Relaxed structures: R-3c Al2O3(0001) on R-3m RbHoSe2(0001)

3 cells of Al2O3(0001) on 4 of RbHoSe2(0001), with [1-100] along [1-210]; the film is strained by +1.5% and +1.5% in the plane and −0.6% along its normal. The learned potential PET-MAD placed the film on the substrate, for up to three pairs of terminations. DFT then relaxed up to 6 Å on each side of the interface, with the rest of the substrate held and the rest of the film rigid, and the same atoms of each slab alone.

The interface (48 Al, 12 Ho, 72 O, 12 Rb and 24 Se atoms), relaxed in r2SCAN+rVV10:
168
Lattice="-8.3524 0 0 4.1762 -7.2334 0 0 0 53.76" pbc="T T F"
Rb -2.105 -3.631 6.556
Rb -4.193 -0.014 6.556
Se -4.188 -4.83 8.678
Se 0.01 -4.817 8.673
Se -6.276 -1.213 8.678
Se -2.079 -1.201 8.673
Ho -2.108 -6.039 10.247
Ho 2.1 -6.023 10.239
Ho -4.196 -2.423 10.247
Ho 0.012 -2.407 10.239
Se -2.088 -3.617 11.822
Se 2.088 -3.617 11.822
Se -4.176 0 11.822
Se 0 0 11.822
Rb -4.176 -4.822 14.219
Rb 0 -4.822 14.219
Rb -6.264 -1.206 14.219
Rb -2.088 -1.206 14.219
Se -2.088 -6.028 16.616
Se 2.088 -6.028 16.616
Se -4.176 -2.411 16.616
Se 0 -2.411 16.616
Ho -2.088 -3.617 18.168
Ho 2.088 -3.617 18.168
Ho -4.176 0 18.168
Ho 0 0 18.168
Se -4.176 -4.822 19.72
Se 0 -4.822 19.72
Se -6.264 -1.206 19.72
Se -2.088 -1.206 19.72
Rb -2.088 -6.028 22.117
Rb 2.088 -6.028 22.117
Rb -4.176 -2.411 22.117
Rb 0 -2.411 22.117
Se -4.163 -7.221 24.5
Se -0.024 -7.196 24.541
Se -2.079 -3.651 24.548
Se 2.066 -3.619 24.516
Ho -2.071 -1.186 26.035
Ho -4.213 -4.836 26.074
Ho 0.03 -4.796 26.12
Ho -6.288 -1.207 26.061
Se -4.221 -2.429 27.476
Se 2.111 -6.012 27.603
Se 0.06 -2.379 27.597
Se -2.204 -6.047 27.852
Rb -2.103 -3.312 29.61
Rb -4.063 -0.165 29.614
Al -2.783 -6.236 31.505
Al 1.43 -3.798 31.598
O -0.047 -4.605 31.934
O -1.352 -7.069 32.01
O -4.229 -7.012 32.001
O 1.451 -6.938 32.038
O -5.498 -4.662 31.956
O -2.714 -4.58 32.011
O -1.325 -2.275 32.045
O -4.205 -2.183 32.018
O -6.887 -2.13 31.957
Al -2.739 -1.377 32.53
Al 0.018 -6.185 32.835
Al -4.158 -3.811 32.811
Al 0.051 -1.394 32.803
Al 2.809 -6.176 33.067
Al -1.333 -3.817 33.103
Al -5.561 -1.411 33.079
O -1.24 -5.471 34.131
O 1.311 -5.459 34.132
O -4.155 -5.269 34.129
O -5.436 -3.056 34.129
O -2.832 -2.982 34.075
O 0.034 -2.881 34.133
O -7.056 -0.66 34.127
O -1.361 -0.666 34.063
O -4.1 -0.532 34.075
Al -2.762 -6.214 34.949
Al 1.423 -3.799 34.961
Al -2.761 -1.391 35.096
Al 0.029 -6.181 35.45
Al -4.175 -3.816 35.439
Al 0.052 -1.407 35.438
O 1.419 -7.15 36.292
O -4.034 -6.947 36.291
O -1.483 -6.949 36.291
O -2.757 -4.739 36.292
O -5.659 -4.538 36.291
O 0.142 -4.536 36.291
O -6.933 -2.328 36.292
O -4.034 -2.125 36.291
O -1.483 -2.127 36.291
Al 2.811 -6.212 37.115
Al -1.365 -3.801 37.115
Al -5.542 -1.389 37.115
Al -2.757 -6.212 37.614
Al 1.419 -3.801 37.614
Al -2.757 -1.389 37.614
O -4.266 -5.476 38.436
O 1.536 -5.475 38.437
O -1.366 -5.274 38.437
O -2.641 -3.064 38.437
O -0.09 -3.065 38.436
O -5.542 -2.863 38.437
O -6.817 -0.653 38.437
O -4.266 -0.653 38.436
O -1.366 -0.452 38.437
Al 0.027 -6.213 39.259
Al -4.149 -3.801 39.259
Al 0.027 -1.39 39.259
Al 2.811 -6.212 39.759
Al -1.365 -3.801 39.759
Al -5.542 -1.39 39.759
O -4.149 -7.15 40.582
O -1.25 -6.947 40.581
O 1.301 -6.949 40.581
O 0.027 -4.739 40.582
O -5.426 -4.536 40.581
O -2.875 -4.538 40.581
O -4.149 -2.328 40.582
O -7.051 -2.127 40.581
O -1.25 -2.125 40.581
Al -2.758 -6.212 41.404
Al 1.419 -3.801 41.404
Al -2.757 -1.389 41.404
Al 0.027 -6.212 41.904
Al -4.15 -3.801 41.904
Al 0.027 -1.389 41.904
O -4.033 -5.475 42.726
O -1.482 -5.476 42.726
O 1.419 -5.274 42.727
O -5.659 -3.065 42.726
O 0.144 -3.064 42.726
O -2.758 -2.863 42.727
O -4.033 -0.653 42.726
O -1.482 -0.653 42.726
O -6.934 -0.452 42.727
Al 2.811 -6.213 43.558
Al -1.365 -3.801 43.558
Al -5.541 -1.39 43.558
Al -2.757 -6.212 44.023
Al 1.419 -3.801 44.023
Al -2.757 -1.39 44.023
O -1.372 -7.125 44.892
O -4.242 -6.955 44.891
O 1.517 -6.966 44.892
O -5.548 -4.714 44.892
O -2.659 -4.554 44.892
O -0.066 -4.544 44.891
O -1.372 -2.303 44.892
O -6.835 -2.143 44.892
O -4.242 -2.133 44.891
Al 0.027 -6.211 45.887
Al -4.15 -3.8 45.887
Al 0.027 -1.389 45.887
Al 2.81 -6.211 46.161
Al -1.366 -3.8 46.161
Al -5.542 -1.389 46.161
O 1.377 -5.492 47.016
O -1.271 -5.4 47.015
O -4.203 -5.329 47.015
O -2.8 -3.081 47.016
O -5.447 -2.989 47.015
O -0.027 -2.918 47.015
O -6.976 -0.67 47.016
O -1.271 -0.578 47.015
O -4.203 -0.507 47.015
Al -2.758 -6.21 47.176
Al 1.419 -3.799 47.176
Al -2.758 -1.388 47.176

The strained slab of R-3c Al2O3(0001) alone (48 Al and 72 O atoms), relaxed in r2SCAN+rVV10:
120
Lattice="-8.3524 0 0 4.1762 -7.2334 0 0 0 28.8" pbc="T T F"
Al -2.761 -6.21 6.782
Al 1.415 -3.799 6.782
Al -2.761 -1.388 6.781
O -1.314 -7.092 6.889
O -4.249 -7.022 6.89
O 1.455 -6.927 6.889
O -5.49 -4.681 6.889
O -0.073 -4.611 6.889
O -2.721 -4.516 6.889
O -1.314 -2.27 6.889
O -4.249 -2.2 6.889
O -6.897 -2.105 6.889
Al 0.023 -6.21 7.74
Al -4.153 -3.799 7.74
Al 0.023 -1.388 7.74
Al 2.807 -6.21 8.012
Al -1.369 -3.799 8.012
Al -5.546 -1.388 8.012
O -1.277 -5.468 9.016
O 1.316 -5.457 9.016
O -4.147 -5.296 9.015
O -5.453 -3.056 9.015
O -2.86 -3.045 9.016
O 0.029 -2.885 9.015
O -7.037 -0.634 9.016
O -1.277 -0.645 9.015
O -4.147 -0.474 9.015
Al -2.762 -6.21 9.89
Al 1.415 -3.799 9.89
Al -2.761 -1.388 9.89
Al 0.023 -6.21 10.346
Al -4.154 -3.799 10.346
Al 0.023 -1.388 10.346
O 1.415 -7.149 11.184
O -4.038 -6.946 11.184
O -1.487 -6.947 11.183
O -2.761 -4.738 11.184
O -5.663 -4.536 11.183
O 0.139 -4.535 11.184
O -6.937 -2.326 11.184
O -4.037 -2.124 11.184
O -1.487 -2.125 11.183
Al 2.807 -6.21 12.007
Al -1.369 -3.799 12.007
Al -5.545 -1.388 12.007
Al -2.761 -6.21 12.506
Al 1.415 -3.799 12.506
Al -2.761 -1.388 12.506
O -4.27 -5.475 13.328
O 1.532 -5.474 13.329
O -1.369 -5.273 13.329
O -2.644 -3.063 13.329
O -0.094 -3.063 13.328
O -5.545 -2.862 13.329
O -6.82 -0.652 13.329
O -4.27 -0.652 13.328
O -1.369 -0.451 13.329
Al 0.023 -6.211 14.152
Al -4.153 -3.8 14.152
Al 0.023 -1.389 14.152
Al 2.807 -6.211 14.651
Al -1.369 -3.8 14.651
Al -5.545 -1.389 14.651
O -4.153 -7.149 15.474
O -1.253 -6.946 15.473
O 1.297 -6.947 15.473
O 0.023 -4.738 15.474
O -5.43 -4.535 15.473
O -2.879 -4.536 15.473
O -4.153 -2.326 15.474
O -7.055 -2.125 15.473
O -1.253 -2.124 15.473
Al -2.761 -6.21 16.297
Al 1.415 -3.799 16.297
Al -2.761 -1.388 16.297
Al 0.023 -6.21 16.796
Al -4.153 -3.799 16.796
Al 0.023 -1.388 16.796
O -4.036 -5.474 17.619
O -1.486 -5.475 17.618
O 1.415 -5.273 17.619
O -5.662 -3.063 17.618
O 0.14 -3.063 17.619
O -2.761 -2.862 17.619
O -4.036 -0.652 17.619
O -1.486 -0.652 17.618
O -6.938 -0.451 17.619
Al 2.807 -6.211 18.45
Al -1.369 -3.8 18.45
Al -5.545 -1.389 18.45
Al -2.761 -6.211 18.915
Al 1.415 -3.8 18.915
Al -2.761 -1.389 18.915
O -1.376 -7.124 19.784
O -4.246 -6.954 19.783
O 1.513 -6.964 19.784
O -5.552 -4.713 19.784
O -2.663 -4.553 19.784
O -0.07 -4.543 19.783
O -1.376 -2.302 19.784
O -6.839 -2.142 19.784
O -4.246 -2.132 19.783
Al 0.023 -6.21 20.78
Al -4.153 -3.799 20.78
Al 0.023 -1.388 20.78
Al 2.806 -6.21 21.053
Al -1.37 -3.799 21.053
Al -5.546 -1.387 21.053
O 1.373 -5.491 21.908
O -1.275 -5.399 21.908
O -4.207 -5.328 21.907
O -2.803 -3.08 21.908
O -5.451 -2.987 21.908
O -0.031 -2.917 21.907
O -6.98 -0.669 21.908
O -1.275 -0.576 21.908
O -4.207 -0.506 21.907
Al -2.761 -6.209 22.068
Al 1.415 -3.798 22.068
Al -2.761 -1.387 22.068
